Computed properties of Ba2SrMg2P4 (C2/m)

This crystal was derived from Ba3Mg2As4 (C2/m; itself a constructed crystal) by replacing 33.3% of the Ba by Sr in an ordered pattern, then replacing As by P.

How was it computed?
r2SCAN: meta-GGA DFT (our DFT code), gave the structure
HSE06: hybrid DFT (VASP), at the r2SCAN geometry
PBEsol: plane-wave DFT (our DFT code), relaxed for itself
PET-OMAD-S: machine-learned potential, relaxed for itself

Computing times, on virtual CPUs of a shared AMD EPYC server
Method | k-points | One run
r2SCAN (our DFT code) | 6×4×6 | 78 s on 1 CPU
PBEsol (our DFT code) | 6×4×6 | 45 s on 1 CPU
r2SCAN+rVV10 (our DFT code) | 6×4×6 | 34 s on 2 CPUs
M06-SX (VASP) | 3×2×3 | not given
HSE06 (VASP) | 3×2×3 | not given
PET-OMAD-S | n/a | under 1 s on 1 CPU
One run is the wall time to compute the 9-atom cell from scratch, at fixed geometry with those k-points, plus any analysis of its bands, orbitals and charges, which differs between methods.

The formation energy's elemental references include orthorhombic P.

Where are the atoms?
The crystal is monoclinic, C2/m (No. 12), with a = 16.465 Å, b = 4.500 Å, c = 6.898 Å, β = 111.2°. Its sites are Mg 4i (0.3259, 0, 0.025); P 4i (0.2012, 0, 0.169), 4i (0.4869, 0, 0.326); Sr 2a (0, 0, 0); Ba 4i (0.1403, 0, 0.566).

What does the calculation predict?
Property | Method and value
Band gap (eV) | r2SCAN gives 0.41, HSE06 gives 0.82, PBEsol gives 0.06
Formation energy (eV/atom) | r2SCAN gives −1.172, PBEsol gives −1.008, PET-OMAD-S gives −0.982
Volume per atom (Å³) | r2SCAN gives 26.48, PBEsol gives 25.55, PET-OMAD-S gives 25.63
Bulk modulus (GPa) | PBEsol gives 48, PET-OMAD-S gives 45
Harmonic-mean electron mass (m_e) | r2SCAN gives 0.390
Harmonic-mean hole mass (m_e) | r2SCAN gives 0.44

In r2SCAN the gap is indirect; the valence edge is mainly P p; the conduction edge is mainly P p and Sr d. GAM in the program VASP disagrees on the formation energy, giving −0.529 eV/atom.

What is known of its stability?
At 0 K, r2SCAN finds no imaginary vibration at the zone centre.